Relaxed structures from a DFT study of an adlayer of CH on Co/Si-terminated CoSi(100)

They can include metastable forms and reference structures, such as a clean host or a free molecule. Learned potentials proposed many of the starting structures, and made any amorphous part.

A slab (C8Co48H8Si48), relaxed in rev-vdW-DF2 with the first 48 atoms held:
112
Lattice="12.4992 0 0 -3.1248 9.3744 0 0 0 22.5" pbc="T T F"
Co 0 2.219 6
Co 6.25 2.219 6
Co 3.125 5.344 6
Co 9.374 5.344 6
Co 0 8.469 6
Co 6.25 8.469 6
Si 0.983 0 6.055
Si 7.232 0 6.055
Si 4.107 3.125 6.055
Si 10.357 3.125 6.055
Si 0.983 6.25 6.055
Si 7.232 6.25 6.055
Si 4.687 0.58 6.874
Si 10.937 0.58 6.874
Co 2.468 1.562 6.929
Co 8.718 1.562 6.929
Si 1.562 3.704 6.874
Si 7.812 3.704 6.874
Co -0.657 4.687 6.929
Co 5.593 4.687 6.929
Si -1.562 6.829 6.874
Si 4.687 6.829 6.874
Co 2.468 7.812 6.929
Co 8.718 7.812 6.929
Co 4.687 2.468 8.21
Co 10.937 2.468 8.21
Co 1.562 5.593 8.21
Co 7.812 5.593 8.21
Co -1.562 8.718 8.21
Co 4.687 8.718 8.21
Si 0.58 1.562 8.264
Si 6.829 1.562 8.264
Si 3.704 4.687 8.264
Si 9.954 4.687 8.264
Si 0.58 7.812 8.264
Si 6.829 7.812 8.264
Co 5.344 0 9.139
Co 11.594 0 9.139
Si 3.125 0.983 9.084
Si 9.374 0.983 9.084
Co 2.219 3.125 9.139
Co 8.469 3.125 9.139
Si 0 4.107 9.084
Si 6.25 4.107 9.084
Co -0.906 6.25 9.139
Co 5.344 6.25 9.139
Si 3.125 7.232 9.084
Si 9.374 7.232 9.084
Co 0.012 2.223 10.422
Co 6.261 2.198 10.428
Si 4.129 3.127 10.431
Co 3.132 5.354 10.413
Co 6.253 8.466 10.423
Si 7.242 0 10.456
Si 10.37 3.146 10.477
Co 9.379 5.309 10.479
Si 7.252 6.248 10.463
Si 0.989 6.267 10.476
Co -0.006 8.424 10.462
Si -2.117 9.356 10.468
Si 4.635 0.568 11.295
Si 10.912 0.59 11.275
Co 2.488 1.568 11.275
Co 8.743 1.587 11.318
Si 1.538 3.716 11.274
Si 7.755 3.701 11.341
Co -0.65 4.716 11.345
Co 5.614 4.694 11.275
Si 4.651 6.852 11.283
Co 2.457 7.818 11.335
Co 8.734 7.826 11.301
Si -1.615 6.827 11.37
Co 4.691 2.489 12.582
Co 11.098 2.476 12.607
Si 3.773 4.6 12.648
Co 1.739 5.602 12.605
Co 7.77 5.615 12.647
Co 4.744 8.774 12.614
Si 0.654 1.473 12.703
Si 6.787 1.458 12.678
Si 6.843 7.755 12.704
Co -1.521 8.754 12.673
Si 9.849 4.55 12.862
Si 0.558 7.698 12.891
Co 11.446 0.077 13.416
Co 2.13 3.185 13.403
Co 5.215 6.305 13.406
Co 5.185 0.031 13.453
Si 9.333 1.283 13.523
Si 0.014 4.433 13.513
Si 3.126 1.314 13.58
Co 8.059 3.107 13.612
Si 6.159 4.386 13.617
Co -1.331 6.204 13.628
Si 3.187 7.562 13.608
Si 9.321 7.591 13.622
C 6.123 2.619 14.083
C 0.219 2.729 14.07
C 9.91 3.009 14.078
C 3.302 5.806 14.054
C 9.207 5.873 14.135
C 0.545 6.157 14.076
C 6.376 8.96 14.109
C 0.071 9.008 14.168
H 3.085 5.382 15.042
H 5.957 2.215 15.088
H -0.015 2.333 15.065
H 10.334 3.259 15.06
H 9.013 5.489 15.139
H 0.958 6.392 15.066
H 6.211 8.581 15.121
H -0.131 8.658 15.182

A slab (C8Co48H8Si48), relaxed in rev-vdW-DF2 with the first 48 atoms held:
112
Lattice="12.4992 0 0 -3.1248 9.3744 0 0 0 22.5" pbc="T T F"
Co 0 2.219 6
Co 6.25 2.219 6
Co 3.125 5.344 6
Co 9.374 5.344 6
Co 0 8.469 6
Co 6.25 8.469 6
Si 0.983 0 6.055
Si 7.232 0 6.055
Si 4.107 3.125 6.055
Si 10.357 3.125 6.055
Si 0.983 6.25 6.055
Si 7.232 6.25 6.055
Si 4.687 0.58 6.874
Si 10.937 0.58 6.874
Co 2.468 1.562 6.929
Co 8.718 1.562 6.929
Si 1.562 3.704 6.874
Si 7.812 3.704 6.874
Co -0.657 4.687 6.929
Co 5.593 4.687 6.929
Si -1.562 6.829 6.874
Si 4.687 6.829 6.874
Co 2.468 7.812 6.929
Co 8.718 7.812 6.929
Co 4.687 2.468 8.21
Co 10.937 2.468 8.21
Co 1.562 5.593 8.21
Co 7.812 5.593 8.21
Co -1.562 8.718 8.21
Co 4.687 8.718 8.21
Si 0.58 1.562 8.264
Si 6.829 1.562 8.264
Si 3.704 4.687 8.264
Si 9.954 4.687 8.264
Si 0.58 7.812 8.264
Si 6.829 7.812 8.264
Co 5.344 0 9.139
Co 11.594 0 9.139
Si 3.125 0.983 9.084
Si 9.374 0.983 9.084
Co 2.219 3.125 9.139
Co 8.469 3.125 9.139
Si 0 4.107 9.084
Si 6.25 4.107 9.084
Co -0.906 6.25 9.139
Co 5.344 6.25 9.139
Si 3.125 7.232 9.084
Si 9.374 7.232 9.084
Co 0.014 2.241 10.448
Co 6.272 2.185 10.428
Si 4.127 3.112 10.424
Co 9.371 5.307 10.441
Co 3.121 5.356 10.414
Si 7.229 6.236 10.422
Co 6.258 8.476 10.423
Si 7.248 0 10.463
Si 10.376 3.156 10.513
Si 0.978 6.28 10.493
Co -0.014 8.447 10.461
Si -2.122 9.353 10.509
Co 5.589 4.678 11.249
Si 4.647 0.568 11.309
Si 10.958 0.56 11.317
Co 2.499 1.56 11.29
Co 8.786 1.572 11.333
Si 1.542 3.727 11.285
Si 7.768 3.668 11.332
Si -1.613 6.892 11.323
Si 4.645 6.852 11.28
Co 2.448 7.822 11.347
Co 8.713 7.796 11.259
Co -0.654 4.755 11.4
Co 11.116 2.418 12.638
Co 4.722 2.498 12.573
Si 3.773 4.601 12.633
Co 1.739 5.62 12.631
Co 7.667 5.585 12.56
Co 4.787 8.786 12.618
Si 0.69 1.516 12.733
Si 6.847 1.477 12.671
Si 6.83 7.762 12.697
Co -1.431 8.835 12.848
Si 9.854 4.642 12.871
Si 0.641 7.709 12.99
Co 2.135 3.217 13.418
Co 5.219 6.288 13.394
Si 9.102 6.96 13.404
Co 5.277 0.055 13.466
Co -1.31 6.344 13.495
Co 8.586 9.22 13.475
Si 9.376 1.323 13.559
Si 3.165 1.37 13.607
Co 8.08 3.143 13.642
Si 6.143 4.355 13.622
Si -0.004 4.512 13.58
Si 3.243 7.571 13.632
C 6.148 2.588 14.087
C 0.21 2.786 14.084
C 9.945 3.112 14.074
C 3.311 5.8 14.05
C 6.611 9.016 14.136
C 0.574 6.185 14.187
C 0.235 9.09 14.224
C -2.343 8.098 14.345
H 3.108 5.375 15.04
H 5.985 2.185 15.094
H -0.004 2.382 15.08
H 10.362 3.335 15.065
H 6.387 8.616 15.131
H 1.04 6.348 15.165
H 0.032 8.739 15.238
H -2.107 8.297 15.395

A slab (C10Co48H10Si48), relaxed in rev-vdW-DF2 with the first 48 atoms held:
116
Lattice="12.4992 0 0 -3.1248 9.3744 0 0 0 22.5" pbc="T T F"
Co 0 2.219 6
Co 6.25 2.219 6
Co 3.125 5.344 6
Co 9.374 5.344 6
Co 0 8.469 6
Co 6.25 8.469 6
Si 0.983 0 6.055
Si 7.232 0 6.055
Si 4.107 3.125 6.055
Si 10.357 3.125 6.055
Si 0.983 6.25 6.055
Si 7.232 6.25 6.055
Si 4.687 0.58 6.874
Si 10.937 0.58 6.874
Co 2.468 1.562 6.929
Co 8.718 1.562 6.929
Si 1.562 3.704 6.874
Si 7.812 3.704 6.874
Co -0.657 4.687 6.929
Co 5.593 4.687 6.929
Si -1.562 6.829 6.874
Si 4.687 6.829 6.874
Co 2.468 7.812 6.929
Co 8.718 7.812 6.929
Co 4.687 2.468 8.21
Co 10.937 2.468 8.21
Co 1.562 5.593 8.21
Co 7.812 5.593 8.21
Co -1.562 8.718 8.21
Co 4.687 8.718 8.21
Si 0.58 1.562 8.264
Si 6.829 1.562 8.264
Si 3.704 4.687 8.264
Si 9.954 4.687 8.264
Si 0.58 7.812 8.264
Si 6.829 7.812 8.264
Co 5.344 0 9.139
Co 11.594 0 9.139
Si 3.125 0.983 9.084
Si 9.374 0.983 9.084
Co 2.219 3.125 9.139
Co 8.469 3.125 9.139
Si 0 4.107 9.084
Si 6.25 4.107 9.084
Co -0.906 6.25 9.139
Co 5.344 6.25 9.139
Si 3.125 7.232 9.084
Si 9.374 7.232 9.084
Co 6.255 2.203 10.424
Si 4.112 3.124 10.412
Co 3.13 5.348 10.409
Co -0.001 8.445 10.439
Co 6.274 8.466 10.421
Si 4.13 9.372 10.415
Si 1 0 10.485
Co 0.004 2.207 10.456
Si 10.37 3.146 10.496
Co 9.353 5.301 10.528
Si 7.245 6.238 10.49
Si 0.99 6.268 10.466
Si 4.636 0.572 11.276
Si 10.914 0.587 11.339
Co 2.451 1.568 11.306
Co 8.763 1.611 11.305
Si 1.521 3.717 11.276
Co -0.654 4.731 11.333
Co 5.617 4.683 11.295
Si -1.598 6.837 11.345
Si 4.66 6.836 11.261
Co 2.454 7.823 11.325
Co 8.748 7.838 11.31
Si 7.757 3.729 11.38
Co 4.701 8.724 12.543
Si 6.844 1.42 12.555
Co 4.622 2.507 12.557
Co 11.078 2.468 12.647
Si 3.726 4.618 12.616
Co 1.754 5.624 12.597
Si 6.807 7.819 12.683
Co -1.364 8.724 12.665
Co 7.73 5.688 12.833
Si 0.619 1.477 12.86
Si 9.847 4.599 12.904
Si 0.665 7.726 12.862
Co 5.279 0.092 13.444
Co 2.094 3.193 13.418
Co 5.296 6.272 13.445
Si 5.979 4.068 13.507
Si 0.016 4.516 13.501
Si 9.286 7.659 13.533
Si 3.126 1.343 13.588
Si 9.248 1.357 13.562
Co -1.281 6.275 13.608
Si 3.202 7.574 13.609
Co 11.165 0.078 13.658
Co 7.949 3.1 13.668
C 6.066 2.27 14.044
C 0.167 2.849 14.103
C 9.859 3.093 14.088
C 3.367 5.825 14.061
C 0.586 6.215 14.078
C 0.213 9.046 14.148
C 6.104 8.981 14.078
C -2.583 9.355 14.085
C 9.307 5.978 14.153
C 6.705 5.401 14.456
H 3.137 5.401 15.046
H 0.949 0.201 15.082
H 5.912 1.981 15.091
H -0.076 2.483 15.104
H 10.289 3.303 15.076
H 1.005 6.442 15.067
H 5.916 8.588 15.083
H -0.038 8.659 15.139
H 9.153 5.618 15.173
H 7.02 5.637 15.475

A slab (C10Co48H10Si48), relaxed in rev-vdW-DF2 with the first 48 atoms held:
116
Lattice="12.4992 0 0 -3.1248 9.3744 0 0 0 22.5" pbc="T T F"
Co 0 2.219 6
Co 6.25 2.219 6
Co 3.125 5.344 6
Co 9.374 5.344 6
Co 0 8.469 6
Co 6.25 8.469 6
Si 0.983 0 6.055
Si 7.232 0 6.055
Si 4.107 3.125 6.055
Si 10.357 3.125 6.055
Si 0.983 6.25 6.055
Si 7.232 6.25 6.055
Si 4.687 0.58 6.874
Si 10.937 0.58 6.874
Co 2.468 1.562 6.929
Co 8.718 1.562 6.929
Si 1.562 3.704 6.874
Si 7.812 3.704 6.874
Co -0.657 4.687 6.929
Co 5.593 4.687 6.929
Si -1.562 6.829 6.874
Si 4.687 6.829 6.874
Co 2.468 7.812 6.929
Co 8.718 7.812 6.929
Co 4.687 2.468 8.21
Co 10.937 2.468 8.21
Co 1.562 5.593 8.21
Co 7.812 5.593 8.21
Co -1.562 8.718 8.21
Co 4.687 8.718 8.21
Si 0.58 1.562 8.264
Si 6.829 1.562 8.264
Si 3.704 4.687 8.264
Si 9.954 4.687 8.264
Si 0.58 7.812 8.264
Si 6.829 7.812 8.264
Co 5.344 0 9.139
Co 11.594 0 9.139
Si 3.125 0.983 9.084
Si 9.374 0.983 9.084
Co 2.219 3.125 9.139
Co 8.469 3.125 9.139
Si 0 4.107 9.084
Si 6.25 4.107 9.084
Co -0.906 6.25 9.139
Co 5.344 6.25 9.139
Si 3.125 7.232 9.084
Si 9.374 7.232 9.084
Co 0.009 2.211 10.443
Si 4.129 3.119 10.443
Co 3.137 5.348 10.407
Si 7.261 6.243 10.444
Co 0.013 8.443 10.449
Co 6.267 8.479 10.41
Si 1.012 0.007 10.468
Si 7.238 0.028 10.457
Co 6.253 2.187 10.46
Si 10.364 3.139 10.491
Co 9.381 5.308 10.476
Si 0.993 6.267 10.465
Si 4.63 0.59 11.321
Si 10.904 0.607 11.297
Co 2.464 1.579 11.313
Co 8.714 1.6 11.337
Si 1.535 3.715 11.272
Co -0.653 4.72 11.325
Co 5.615 4.708 11.27
Si -1.61 6.814 11.349
Si 4.656 6.847 11.255
Co 2.478 7.843 11.324
Co 8.757 7.854 11.292
Si 7.752 3.696 11.356
Co 4.684 2.518 12.618
Co 11.099 2.48 12.63
Co 1.746 5.602 12.575
Co 7.78 5.618 12.621
Si 6.852 7.729 12.627
Co -1.435 8.703 12.645
Co 4.808 8.734 12.57
Si 3.777 4.616 12.655
Si 0.644 1.487 12.834
Si 0.561 7.648 12.815
Si 6.74 1.447 12.853
Si 9.842 4.571 12.9
Co 2.11 3.204 13.418
Co 5.232 6.337 13.394
Co 11.244 0.06 13.534
Si 9.307 1.332 13.541
Si -0.002 4.503 13.492
Si 3.146 7.545 13.517
Si 9.272 7.604 13.536
Co 1.867 9.342 13.543
Si 3.14 1.373 13.644
Si 6.177 4.462 13.62
Co 8.026 3.102 13.652
Co -1.351 6.234 13.652
C 6.272 8.948 14.025
C 6.078 2.75 14.144
C 0.19 2.839 14.095
C 9.904 3.056 14.092
C 3.34 5.837 14.059
C 9.198 5.924 14.143
C 0.549 6.198 14.06
C -0.005 9.008 14.09
C -2.584 9.334 14.082
C 3.681 9.283 14.083
H 3.109 5.422 15.046
H 0.977 6.42 15.047
H 6.05 8.502 15.002
H 0.937 0.21 15.075
H 7.226 0.169 15.063
H 5.867 2.357 15.141
H -0.066 2.463 15.089
H 10.324 3.272 15.083
H 8.975 5.562 15.15
H -0.231 8.578 15.07

A slab (C10Co48H10Si48), relaxed in rev-vdW-DF2 with the first 48 atoms held:
116
Lattice="12.4992 0 0 -3.1248 9.3744 0 0 0 22.5" pbc="T T F"
Co 0 2.219 6
Co 6.25 2.219 6
Co 3.125 5.344 6
Co 9.374 5.344 6
Co 0 8.469 6
Co 6.25 8.469 6
Si 0.983 0 6.055
Si 7.232 0 6.055
Si 4.107 3.125 6.055
Si 10.357 3.125 6.055
Si 0.983 6.25 6.055
Si 7.232 6.25 6.055
Si 4.687 0.58 6.874
Si 10.937 0.58 6.874
Co 2.468 1.562 6.929
Co 8.718 1.562 6.929
Si 1.562 3.704 6.874
Si 7.812 3.704 6.874
Co -0.657 4.687 6.929
Co 5.593 4.687 6.929
Si -1.562 6.829 6.874
Si 4.687 6.829 6.874
Co 2.468 7.812 6.929
Co 8.718 7.812 6.929
Co 4.687 2.468 8.21
Co 10.937 2.468 8.21
Co 1.562 5.593 8.21
Co 7.812 5.593 8.21
Co -1.562 8.718 8.21
Co 4.687 8.718 8.21
Si 0.58 1.562 8.264
Si 6.829 1.562 8.264
Si 3.704 4.687 8.264
Si 9.954 4.687 8.264
Si 0.58 7.812 8.264
Si 6.829 7.812 8.264
Co 5.344 0 9.139
Co 11.594 0 9.139
Si 3.125 0.983 9.084
Si 9.374 0.983 9.084
Co 2.219 3.125 9.139
Co 8.469 3.125 9.139
Si 0 4.107 9.084
Si 6.25 4.107 9.084
Co -0.906 6.25 9.139
Co 5.344 6.25 9.139
Si 3.125 7.232 9.084
Si 9.374 7.232 9.084
Co 6.266 2.199 10.419
Co 3.11 5.324 10.448
Co 9.387 5.329 10.418
Si 7.232 6.242 10.386
Co 6.246 8.473 10.414
Si 7.245 -0.001 10.455
Co -0.008 2.207 10.469
Si 4.12 3.128 10.463
Si 10.376 3.098 10.472
Si 0.994 6.275 10.498
Co -0.021 8.436 10.511
Si -2.132 9.36 10.503
Si 4.66 0.586 11.292
Si 10.929 0.589 11.329
Co 2.491 1.582 11.31
Si 1.537 3.711 11.337
Si 7.78 3.694 11.252
Co -0.594 4.742 11.32
Co 5.559 4.683 11.291
Si 4.615 6.835 11.281
Co 2.461 7.83 11.332
Co 8.725 7.797 11.271
Co 8.765 1.559 11.368
Si -1.605 6.882 11.374
Si 10.021 4.633 12.537
Co 7.695 5.617 12.519
Si 6.77 7.683 12.545
Co 4.879 2.487 12.607
Co 4.745 8.785 12.634
Si 0.534 1.548 12.725
Si 6.917 1.494 12.682
Co 1.705 5.598 12.67
Co 10.877 2.487 12.778
Si 3.738 4.59 12.83
Co -1.511 8.849 12.849
Si 0.581 7.755 12.94
Co 5.246 0.077 13.435
Co 5.192 6.273 13.418
Si 9.031 7.159 13.439
Si 3.103 1.396 13.509
Co 8.449 3.43 13.452
Co 8.468 9.279 13.456
Si 9.347 1.014 13.599
Co 1.828 3.199 13.625
Si 6.238 4.394 13.584
Si -0.125 4.54 13.597
Si 3.183 7.623 13.616
Co -1.488 6.302 13.685
C 9.093 5.353 14.043
C 6.495 2.672 14.073
C -0.08 2.785 14.109
C 3.692 3.086 14.07
C 3.259 5.916 14.122
C 0.473 6.259 14.116
C 6.52 8.677 14.096
C 0.195 9.136 14.176
C -2.424 8.274 14.402
C 9.697 2.49 14.489
H 6.302 2.281 15.079
H -0.212 2.386 15.12
H 4.111 3.328 15.056
H 8.976 5.252 15.128
H 3.03 5.526 15.117
H 0.909 6.442 15.107
H 6.355 8.265 15.097
H 0.017 8.81 15.203
H 10.146 2.836 15.423
H -2.167 8.521 15.437

A slab (C10Co48H10Si48), relaxed in rev-vdW-DF2 with the first 48 atoms held:
116
Lattice="12.4992 0 0 -3.1248 9.3744 0 0 0 22.5" pbc="T T F"
Co 0 2.219 6
Co 6.25 2.219 6
Co 3.125 5.344 6
Co 9.374 5.344 6
Co 0 8.469 6
Co 6.25 8.469 6
Si 0.983 0 6.055
Si 7.232 0 6.055
Si 4.107 3.125 6.055
Si 10.357 3.125 6.055
Si 0.983 6.25 6.055
Si 7.232 6.25 6.055
Si 4.687 0.58 6.874
Si 10.937 0.58 6.874
Co 2.468 1.562 6.929
Co 8.718 1.562 6.929
Si 1.562 3.704 6.874
Si 7.812 3.704 6.874
Co -0.657 4.687 6.929
Co 5.593 4.687 6.929
Si -1.562 6.829 6.874
Si 4.687 6.829 6.874
Co 2.468 7.812 6.929
Co 8.718 7.812 6.929
Co 4.687 2.468 8.21
Co 10.937 2.468 8.21
Co 1.562 5.593 8.21
Co 7.812 5.593 8.21
Co -1.562 8.718 8.21
Co 4.687 8.718 8.21
Si 0.58 1.562 8.264
Si 6.829 1.562 8.264
Si 3.704 4.687 8.264
Si 9.954 4.687 8.264
Si 0.58 7.812 8.264
Si 6.829 7.812 8.264
Co 5.344 0 9.139
Co 11.594 0 9.139
Si 3.125 0.983 9.084
Si 9.374 0.983 9.084
Co 2.219 3.125 9.139
Co 8.469 3.125 9.139
Si 0 4.107 9.084
Si 6.25 4.107 9.084
Co -0.906 6.25 9.139
Co 5.344 6.25 9.139
Si 3.125 7.232 9.084
Si 9.374 7.232 9.084
Co -0.002 2.2 10.445
Co 6.275 2.207 10.407
Si 4.131 3.123 10.393
Co 3.131 5.356 10.409
Co 6.226 8.464 10.447
Si 10.368 3.14 10.495
Co 9.38 5.319 10.485
Si 0.987 6.266 10.468
Si 7.249 6.255 10.458
Co 0.006 8.437 10.455
Si -2.122 9.37 10.481
Si 4.108 9.366 10.482
Si 4.643 0.58 11.257
Si 10.902 0.591 11.325
Co 2.452 1.569 11.301
Co 8.755 1.586 11.319
Si 1.517 3.7 11.266
Si 7.778 3.713 11.337
Co -0.656 4.72 11.335
Co 5.625 4.702 11.26
Si 4.654 6.871 11.297
Co 8.729 7.85 11.306
Si -1.607 6.827 11.365
Co 2.462 7.815 11.389
Co 4.697 2.496 12.513
Si 3.764 4.535 12.543
Si 6.83 1.569 12.611
Co 1.719 5.579 12.578
Co 7.76 5.622 12.635
Co 11.086 2.474 12.65
Si 6.768 7.76 12.688
Co -1.38 8.727 12.66
Co 4.602 8.808 12.791
Si 0.636 1.484 12.861
Si 9.843 4.591 12.897
Si 0.617 7.709 12.868
Co 2.12 3.183 13.41
Co 5.227 6.274 13.401
Co 5.294 0.182 13.46
Si -0.021 4.516 13.515
Si 9.266 7.634 13.525
Co 11.19 0.069 13.593
Si 9.247 1.335 13.58
Si 3.181 1.364 13.578
Si 6.145 4.363 13.586
Si 3.127 7.267 13.571
Co 8.035 3.158 13.663
Co -1.35 6.255 13.652
C 3.356 5.537 14.046
C 6.082 2.59 14.062
C 0.194 2.851 14.112
C 9.9 3.065 14.1
C 9.197 5.952 14.134
C 0.552 6.218 14.079
C 6.185 8.964 14.107
C 0.245 9.054 14.132
C -2.584 9.335 14.082
C 3.45 8.71 14.519
H 3.143 5.12 15.038
H 0.943 0.192 15.078
H 5.9 2.212 15.073
H -0.063 2.482 15.109
H 10.33 3.283 15.087
H 8.982 5.592 15.144
H 0.969 6.403 15.078
H 6.048 8.542 15.108
H 0.004 8.692 15.136
H 3.848 9.052 15.478

A slab (C12Co48H12Si48), relaxed in rev-vdW-DF2 with the first 48 atoms held:
120
Lattice="12.4992 0 0 -3.1248 9.3744 0 0 0 22.5" pbc="T T F"
Co 0 2.219 6
Co 6.25 2.219 6
Co 3.125 5.344 6
Co 9.374 5.344 6
Co 0 8.469 6
Co 6.25 8.469 6
Si 0.983 0 6.055
Si 7.232 0 6.055
Si 4.107 3.125 6.055
Si 10.357 3.125 6.055
Si 0.983 6.25 6.055
Si 7.232 6.25 6.055
Si 4.687 0.58 6.874
Si 10.937 0.58 6.874
Co 2.468 1.562 6.929
Co 8.718 1.562 6.929
Si 1.562 3.704 6.874
Si 7.812 3.704 6.874
Co -0.657 4.687 6.929
Co 5.593 4.687 6.929
Si -1.562 6.829 6.874
Si 4.687 6.829 6.874
Co 2.468 7.812 6.929
Co 8.718 7.812 6.929
Co 4.687 2.468 8.21
Co 10.937 2.468 8.21
Co 1.562 5.593 8.21
Co 7.812 5.593 8.21
Co -1.562 8.718 8.21
Co 4.687 8.718 8.21
Si 0.58 1.562 8.264
Si 6.829 1.562 8.264
Si 3.704 4.687 8.264
Si 9.954 4.687 8.264
Si 0.58 7.812 8.264
Si 6.829 7.812 8.264
Co 5.344 0 9.139
Co 11.594 0 9.139
Si 3.125 0.983 9.084
Si 9.374 0.983 9.084
Co 2.219 3.125 9.139
Co 8.469 3.125 9.139
Si 0 4.107 9.084
Si 6.25 4.107 9.084
Co -0.906 6.25 9.139
Co 5.344 6.25 9.139
Si 3.125 7.232 9.084
Si 9.374 7.232 9.084
Co 0.011 2.268 10.424
Co 6.26 2.268 10.424
Co 3.136 5.392 10.424
Co 9.385 5.393 10.424
Co 0.01 8.518 10.424
Co 6.261 8.517 10.424
Si 0.969 0.08 10.648
Si 7.219 0.081 10.648
Si 4.094 3.205 10.647
Si 10.344 3.206 10.648
Si 0.969 6.33 10.649
Si 7.219 6.33 10.648
Si 4.665 0.724 11.188
Si 10.914 0.725 11.187
Si 1.54 3.85 11.187
Si 7.79 3.85 11.187
Si -1.584 6.975 11.188
Si 4.665 6.976 11.187
Co 2.517 1.597 11.314
Co 8.767 1.597 11.313
Co -0.607 4.722 11.314
Co 5.642 4.721 11.314
Co 2.518 7.847 11.313
Co 8.767 7.846 11.314
Co 5.136 2.634 12.848
Co 11.385 2.634 12.848
Co 2.01 5.758 12.848
Co 8.262 5.76 12.848
Co -1.112 8.885 12.85
Co 5.136 8.884 12.848
Co 6.053 0.39 12.9
Co 12.304 0.392 12.899
Co 2.93 3.517 12.899
Co 9.179 3.516 12.899
Co -0.196 6.641 12.9
Co 6.055 6.642 12.898
Si 0.992 2.411 13.347
Si 7.24 2.41 13.344
Si 4.117 5.536 13.343
Si 10.365 5.536 13.346
Si 0.991 8.661 13.349
Si 7.242 8.661 13.348
Si 3.095 1.424 13.597
Si 9.344 1.425 13.596
Si -0.031 4.548 13.596
Si 6.219 4.549 13.596
Si 3.093 7.672 13.595
Si 9.344 7.674 13.596
C 1.433 0.83 14.238
C 7.682 0.829 14.236
C 4.772 1.056 14.186
C 11.021 1.054 14.185
C 4.558 3.955 14.236
C 10.806 3.954 14.237
C 1.647 4.18 14.184
C 7.897 4.18 14.184
C 1.433 7.078 14.237
C 7.683 7.079 14.237
C -1.477 7.306 14.185
C 4.772 7.304 14.183
H 5.071 1.156 15.239
H 11.319 1.153 15.238
H 1.945 4.28 15.238
H 8.195 4.278 15.238
H -1.18 7.406 15.239
H 5.069 7.402 15.237
H 1.202 0.556 15.275
H 7.451 0.558 15.273
H 4.327 3.681 15.273
H 10.575 3.682 15.274
H 1.202 6.805 15.274
H 7.452 6.804 15.274

A slab (C12Co48H12Si48), relaxed in rev-vdW-DF2 with the first 48 atoms held:
120
Lattice="12.4992 0 0 -3.1248 9.3744 0 0 0 22.5" pbc="T T F"
Co 0 2.219 6
Co 6.25 2.219 6
Co 3.125 5.344 6
Co 9.374 5.344 6
Co 0 8.469 6
Co 6.25 8.469 6
Si 0.983 0 6.055
Si 7.232 0 6.055
Si 4.107 3.125 6.055
Si 10.357 3.125 6.055
Si 0.983 6.25 6.055
Si 7.232 6.25 6.055
Si 4.687 0.58 6.874
Si 10.937 0.58 6.874
Co 2.468 1.562 6.929
Co 8.718 1.562 6.929
Si 1.562 3.704 6.874
Si 7.812 3.704 6.874
Co -0.657 4.687 6.929
Co 5.593 4.687 6.929
Si -1.562 6.829 6.874
Si 4.687 6.829 6.874
Co 2.468 7.812 6.929
Co 8.718 7.812 6.929
Co 4.687 2.468 8.21
Co 10.937 2.468 8.21
Co 1.562 5.593 8.21
Co 7.812 5.593 8.21
Co -1.562 8.718 8.21
Co 4.687 8.718 8.21
Si 0.58 1.562 8.264
Si 6.829 1.562 8.264
Si 3.704 4.687 8.264
Si 9.954 4.687 8.264
Si 0.58 7.812 8.264
Si 6.829 7.812 8.264
Co 5.344 0 9.139
Co 11.594 0 9.139
Si 3.125 0.983 9.084
Si 9.374 0.983 9.084
Co 2.219 3.125 9.139
Co 8.469 3.125 9.139
Si 0 4.107 9.084
Si 6.25 4.107 9.084
Co -0.906 6.25 9.139
Co 5.344 6.25 9.139
Si 3.125 7.232 9.084
Si 9.374 7.232 9.084
Co 0.015 2.204 10.438
Co 6.265 2.205 10.438
Co 3.14 5.33 10.439
Co 9.389 5.33 10.438
Co 0.015 8.454 10.438
Co 6.265 8.454 10.439
Si 1.002 0.013 10.462
Si 7.252 0.014 10.462
Si 4.128 3.139 10.462
Si 10.377 3.138 10.463
Si 1.002 6.263 10.463
Si 7.252 6.263 10.463
Si 4.643 0.594 11.299
Si 10.893 0.593 11.3
Co 2.476 1.611 11.315
Co 8.726 1.611 11.316
Si 1.518 3.718 11.3
Si 7.768 3.718 11.3
Co -0.649 4.735 11.315
Co 5.601 4.736 11.316
Si -1.606 6.843 11.3
Si 4.643 6.843 11.3
Co 2.476 7.86 11.316
Co 8.726 7.861 11.316
Co 4.817 2.472 12.606
Co 11.065 2.472 12.606
Co 1.691 5.596 12.606
Co 7.941 5.597 12.606
Co -1.434 8.721 12.605
Co 4.815 8.722 12.607
Si 0.574 1.451 12.797
Si 6.824 1.453 12.798
Si 3.699 4.576 12.798
Si 9.948 4.576 12.799
Si 0.574 7.701 12.798
Si 6.823 7.702 12.798
Si 3.081 1.391 13.535
Si 9.329 1.392 13.537
Si -0.045 4.517 13.536
Si 6.205 4.517 13.537
Si 3.08 7.641 13.538
Si 9.329 7.642 13.537
Co 4.973 0.032 13.553
Co 11.22 0.033 13.556
Co 1.845 3.157 13.556
Co 8.095 3.158 13.556
Co -1.28 6.282 13.557
Co 4.969 6.282 13.556
C -0.009 2.811 14.079
C 6.241 2.812 14.08
C 3.672 3.117 14.072
C 9.922 3.117 14.074
C 3.115 5.936 14.08
C 9.364 5.937 14.08
C 0.547 6.242 14.072
C 6.796 6.243 14.072
C -0.008 9.061 14.079
C 6.24 9.061 14.08
C -2.577 9.367 14.073
C 3.672 9.367 14.075
H 0.957 0.252 15.056
H 7.207 0.251 15.059
H -0.254 2.381 15.053
H 5.996 2.382 15.053
H 4.08 3.375 15.057
H 10.331 3.375 15.058
H 2.87 5.505 15.054
H 9.12 5.506 15.053
H 0.955 6.501 15.057
H 7.204 6.502 15.057
H -0.252 8.631 15.053
H 5.996 8.631 15.053
